Relaxed structures: R-3c IrF3(10-14) on P4mm BaTiO3(110)

2 cells of IrF3(10-14) on 3 of BaTiO3(110), with [20-2-1] along [1-11]; the film is strained by +0.8% and −4.5% in the plane and +0.7% along its normal. The learned potential PET-MAD placed the film on the substrate, for up to three pairs of terminations. DFT then relaxed up to 6 Å on each side of the interface, with the rest of the substrate held and the rest of the film rigid, and the same atoms of each slab alone.

The strained slab of R-3c IrF3(10-14) alone (84 F and 28 Ir atoms), relaxed in r2SCAN+rVV10:
112
Lattice="4.0379 5.6231 0 -8.0758 5.6231 0 0 0 33.6" pbc="T T F"
F -2.277 2.667 7.51
F 1.648 4.126 7.547
F -6.327 5.525 7.557
F -2.327 6.934 7.617
F 0.08 2.265 8.838
F -3.956 5.085 8.848
F 0.476 6.244 8.828
F -3.558 9.059 8.834
Ir -1.756 1.483 8.88
Ir -5.79 4.299 8.889
Ir 0.317 4.254 8.879
Ir -3.721 7.072 8.89
F -1.495 4.489 9.861
F 3.09 5.484 9.879
F -5.541 7.309 9.857
F -0.938 8.294 9.874
F -2.206 2.026 10.735
F 0.986 4.032 10.733
F -6.246 4.849 10.74
F -3.036 6.851 10.734
F 0.259 1.685 11.591
F -3.774 4.494 11.588
Ir -1.983 5.346 11.589
F -0.176 6.174 11.595
Ir 0.057 8.142 11.59
Ir -6.025 8.16 11.588
F -4.218 8.989 11.591
Ir -3.985 10.957 11.591
F -1.032 3.831 12.492
F 2.341 5.714 12.488
F -5.067 6.647 12.489
F -1.694 8.527 12.487
F -3.074 2.44 13.395
F 1.658 3.342 13.4
F -7.112 5.252 13.395
F -2.38 6.153 13.4
F -0.341 1.74 14.283
Ir -0.114 3.708 14.274
F -4.379 4.552 14.283
F 0.111 5.675 14.269
Ir -4.152 6.519 14.274
Ir 1.903 6.52 14.274
F -3.927 8.487 14.269
Ir -2.135 9.332 14.274
F -1.883 4.066 15.153
F 2.838 4.979 15.155
F -5.921 6.878 15.153
F -1.2 7.791 15.155
F 0.785 3.597 16.064
F -3.253 6.409 16.064
F 1.48 7.311 16.069
F -2.558 10.122 16.069
F -0.068 1.21 16.939
F -4.106 4.021 16.939
Ir -2.314 4.866 16.944
Ir -6.351 7.677 16.944
Ir -0.293 7.677 16.944
Ir -4.33 10.488 16.944
F -0.519 5.709 16.952
F -4.557 8.521 16.952
F -1.378 3.325 17.824
F 1.976 5.224 17.823
F -5.416 6.136 17.824
F -2.062 8.035 17.823
F 1.301 2.845 18.739
F -2.737 5.656 18.739
F 0.607 7.566 18.734
F -3.431 10.378 18.734
F -0.698 1.243 19.622
Ir -0.471 3.211 19.613
F -4.736 4.055 19.622
F -0.246 5.178 19.608
Ir -4.509 6.022 19.613
Ir 1.546 6.023 19.613
F -4.284 7.99 19.608
Ir -2.492 8.835 19.613
F -2.24 3.569 20.493
F 2.481 4.482 20.494
F -6.278 6.381 20.493
F -1.557 7.294 20.494
F 0.427 3.083 21.402
F -3.61 5.894 21.402
F 1.105 6.805 21.41
F -2.933 9.617 21.41
F -0.451 0.695 22.305
F -4.489 3.507 22.305
Ir -2.687 4.344 22.298
F -0.887 5.183 22.314
Ir -6.725 7.156 22.298
Ir -0.67 7.157 22.298
F -4.925 7.995 22.314
Ir -4.708 9.969 22.298
F -1.776 2.837 23.253
F 1.639 4.693 23.256
F -5.814 5.649 23.253
F -2.399 7.505 23.256
F 0.959 2.295 24.111
F -3.079 5.106 24.111
F 0.213 7.084 24.097
F -3.825 9.896 24.097
Ir -0.698 2.882 25.044
Ir -4.736 5.694 25.044
F -0.92 0.87 25.132
F -4.958 3.682 25.132
F -0.557 4.869 25.08
Ir 1.285 5.708 25.052
F -4.595 7.68 25.08
Ir -2.753 8.52 25.052
F 0.238 2.99 26.697
F -3.8 5.802 26.697
F 1.021 6.601 26.709
F -3.017 9.412 26.709
